Relaxed crystal structures

YbLu2O4 (Cmcm), relaxed in r2SCAN:
{"group": "Cmcm", "cell": {"a": 3.23, "b": 10.742, "c": 10.679}, "sites": [["Yb", "4c", 0, 0.3835, 0.25], ["Lu", "8f", 0, 0.1317, 0.0732], ["O", "4c", 0, 0.0354, 0.25], ["O", "8f", 0, 0.2314, 0.6145], ["O", "4b", 0, 0.5, 0]]}

RaAc2O4 (I-42d), relaxed in r2SCAN:
{"group": "I-42d", "cell": {"a": 7.989, "c": 8.156}, "sites": [["Ra", "4a", 0, 0, 0], ["Ac", "8d", 0.3927, 0.25, 0.125], ["O", "16e", 0.068, 0.3288, 0.922]]}

RaLu2O4 (Cmcm), relaxed in r2SCAN:
{"group": "Cmcm", "cell": {"a": 3.4, "b": 11.159, "c": 11.445}, "sites": [["Ra", "4c", 0, 0.3879, 0.25], ["Lu", "8f", 0, 0.1354, 0.0697], ["O", "4c", 0, 0.0745, 0.25], ["O", "8f", 0, 0.2414, 0.5979], ["O", "4b", 0, 0.5, 0]]}
